Relaxed structures: Pnma MoO3(100) on P-3m1 SrMg2N2(0001)

5 cells of MoO3(100) on 6 of SrMg2N2(0001), with [010] along [11-20]; the film is strained by −2.3% and −4.0% in the plane and +4.1% along its normal. The learned potential PET-MAD placed the film on the substrate, for up to three pairs of terminations. DFT then relaxed up to 6 Å on each side of the interface, with the rest of the substrate held and the rest of the film rigid, and the same atoms of each slab alone.

The strained slab of Pnma MoO3(100) alone (30 Mo and 90 O atoms), relaxed in r2SCAN+rVV10:
120
Lattice="3.6027 0 0 0 18.72 0 0 0 34.56" pbc="T T F"
O 1.03 2.722 7.017
O 1.033 6.465 7.016
O 1.03 10.211 7.016
O 1.034 13.952 7.016
O 1.03 17.698 7.016
Mo 1.03 2.802 8.679
Mo 1.033 6.546 8.679
Mo 1.031 10.29 8.679
Mo 1.034 14.034 8.679
Mo 1.03 17.778 8.679
O 1.034 0.799 8.996
O 1.034 4.543 8.996
O 1.034 8.287 8.994
O 1.035 12.031 8.997
O 1.034 15.775 8.995
O 2.833 2.57 9.265
O 2.835 6.314 9.264
O 2.834 10.058 9.264
O 2.835 13.802 9.265
O 2.834 17.546 9.264
O 1.038 2.643 11.199
O 1.039 6.387 11.199
O 1.038 10.131 11.199
O 1.039 13.875 11.199
O 1.038 17.619 11.199
O 2.838 0.666 11.462
O 2.838 4.411 11.462
O 2.838 8.155 11.462
O 2.838 11.899 11.462
O 2.838 15.643 11.462
Mo 2.841 2.404 11.781
Mo 2.841 6.148 11.781
Mo 2.84 9.892 11.781
Mo 2.841 13.636 11.781
Mo 2.841 17.38 11.781
O 2.841 2.486 13.447
O 2.841 6.23 13.447
O 2.841 9.974 13.447
O 2.841 13.718 13.447
O 2.841 17.462 13.447
O 1.037 0.615 14.114
O 1.037 4.359 14.114
O 1.037 8.102 14.114
O 1.037 11.847 14.114
O 1.037 15.591 14.114
Mo 1.04 0.544 15.786
Mo 1.04 4.288 15.786
Mo 1.04 8.032 15.786
Mo 1.04 11.776 15.786
Mo 1.04 15.52 15.786
O 1.04 2.558 16.096
O 1.04 6.302 16.096
O 1.04 10.046 16.096
O 1.04 13.79 16.096
O 1.04 17.534 16.096
O 2.841 0.774 16.369
O 2.841 4.518 16.369
O 2.841 8.262 16.369
O 2.841 12.006 16.369
O 2.841 15.75 16.369
O 1.036 0.734 18.274
O 1.036 4.478 18.274
O 1.036 8.222 18.274
O 1.036 11.966 18.274
O 1.036 15.71 18.274
O 2.837 2.698 18.551
O 2.837 6.442 18.551
O 2.837 10.186 18.551
O 2.837 13.93 18.551
O 2.837 17.674 18.551
Mo 2.838 0.968 18.857
Mo 2.838 4.712 18.857
Mo 2.838 8.456 18.857
Mo 2.838 12.2 18.857
Mo 2.838 15.944 18.857
O 2.839 0.891 20.528
O 2.839 4.635 20.528
O 2.839 8.379 20.528
O 2.839 12.123 20.528
O 2.839 15.867 20.528
O 1.038 2.763 21.206
O 1.038 6.507 21.206
O 1.038 10.251 21.206
O 1.038 13.995 21.206
O 1.038 17.739 21.206
Mo 1.035 2.839 22.875
Mo 1.035 6.582 22.875
Mo 1.035 10.326 22.875
Mo 1.035 14.071 22.875
Mo 1.035 17.814 22.875
O 1.028 0.831 23.186
O 1.028 4.575 23.186
O 1.028 8.319 23.186
O 1.028 12.063 23.186
O 1.028 15.807 23.186
O 2.833 2.613 23.451
O 2.833 6.357 23.451
O 2.833 10.101 23.451
O 2.833 13.845 23.451
O 2.833 17.589 23.451
O 1.031 2.67 25.377
O 1.031 6.414 25.377
O 1.031 10.158 25.377
O 1.031 13.902 25.377
O 1.031 17.646 25.377
O 2.832 0.711 25.664
O 2.832 4.455 25.664
O 2.832 8.199 25.664
O 2.832 11.943 25.664
O 2.832 15.687 25.664
Mo 2.832 2.457 25.971
Mo 2.832 6.201 25.971
Mo 2.832 9.945 25.971
Mo 2.832 13.689 25.971
Mo 2.832 17.433 25.971
O 2.833 2.535 27.634
O 2.833 6.279 27.634
O 2.833 10.023 27.634
O 2.833 13.767 27.634
O 2.833 17.511 27.634
